Relaxed surfaces of Sr2AuTe (R-3m)

Miller indices refer to the conventional cell with roughly a = 4.6 Å, c = 22.2 Å. A slab's termination, or an adsorbate's site, needn't be the most stable one. Unless it was free, the lattice is the bulk crystal's, which may come from another functional.

A (10-14) slab (5 Au, 10 Sr and 5 Te atoms), relaxed in r2SCAN+rVV10:
20
Lattice="4.6087 0 0 0 9.2001 0 0 0 28.535" pbc="T T F"
Te 2.304 2.357 7.595
Sr 0 4.697 7.794
Au 2.304 6.949 7.825
Sr 0 0.007 7.913
Au 0 0.035 11.016
Sr 2.304 2.233 11.018
Te 0 4.62 11.028
Sr 2.304 7.013 10.951
Sr 0 0.093 14.202
Au 2.304 2.309 14.267
Sr 0 4.524 14.333
Te 2.304 6.909 14.267
Sr 2.304 2.384 17.517
Au 0 4.583 17.518
Te 0 9.198 17.507
Sr 2.304 6.804 17.584
Sr 0 4.61 20.622
Au 2.304 6.868 20.71
Sr 0 9.12 20.741
Te 2.304 2.26 20.94

A (10-17) slab (12 Au, 24 Sr and 12 Te atoms), relaxed in r2SCAN+rVV10:
48
Lattice="4.6087 0 0 0 23.9208 0 0 0 30.4263" pbc="T T F"
Au 0 23.789 7.844
Sr 0 9.733 8.379
Sr 2.304 21.747 8.388
Te 2.304 7.509 8.805
Te 0 19.454 8.804
Sr 0 5.294 9.739
Sr 2.304 17.287 9.724
Au 2.304 3.151 10.238
Au 0 15.141 10.25
Sr 0 0.98 10.765
Sr 2.304 13.011 10.762
Te 0 10.687 11.421
Te 2.304 22.629 11.474
Sr 2.304 8.349 12.146
Sr 0 20.314 12.118
Au 0 6.231 12.694
Au 2.304 18.197 12.708
Sr 2.304 4.059 13.243
Sr 0 16.03 13.251
Te 0 1.784 13.965
Te 2.304 13.743 13.954
Sr 0 11.46 14.674
Sr 2.304 23.429 14.687
Au 2.304 9.331 15.215
Au 0 21.276 15.211
Sr 0 7.178 15.74
Sr 2.304 19.147 15.752
Te 2.304 4.902 16.461
Te 0 16.864 16.472
Sr 0 2.627 17.184
Sr 2.304 14.577 17.175
Au 2.304 0.455 17.732
Au 0 12.409 17.718
Sr 2.304 10.293 18.308
Sr 0 22.258 18.28
Te 0 7.977 18.953
Te 2.304 19.92 19.005
Sr 2.304 5.706 19.662
Sr 0 17.596 19.664
Au 0 3.535 20.189
Au 2.304 15.466 20.177
Sr 2.304 1.392 20.687
Sr 0 13.32 20.702
Te 2.304 11.152 21.622
Te 0 23.097 21.622
Sr 0 8.86 22.038
Sr 2.304 20.874 22.047
Au 2.304 6.818 22.582

A (10-11) slab (8 Au, 16 Sr and 8 Te atoms), relaxed in r2SCAN+rVV10:
32
Lattice="4.6087 0 0 0 15.2436 0 0 0 31.1198" pbc="T T F"
Au 0 0.142 7.911
Sr 2.304 1.972 8.868
Sr 0 9.788 8.934
Te 2.304 11.955 9.542
Te 0 4.192 9.581
Sr 2.304 6.285 10.626
Sr 0 14.001 10.665
Au 0 8.293 11.614
Au 2.304 0.741 11.74
Sr 0 2.774 12.631
Sr 2.304 10.275 12.569
Te 2.304 4.92 13.613
Te 0 12.456 13.573
Sr 0 7.083 14.592
Sr 2.304 14.62 14.581
Au 0 1.36 15.525
Au 2.304 9.048 15.595
Sr 2.304 3.325 16.528
Sr 0 11.032 16.539
Te 0 5.489 17.507
Te 2.304 13.196 17.547
Sr 2.304 7.635 18.489
Sr 0 0.134 18.55
Au 0 9.667 19.38
Au 2.304 2.115 19.505
Sr 0 4.124 20.494
Sr 2.304 11.652 20.455
Te 2.304 6.217 21.538
Te 0 13.697 21.578
Sr 2.304 0.62 22.185
Sr 0 8.436 22.252
Au 2.304 10.267 23.209
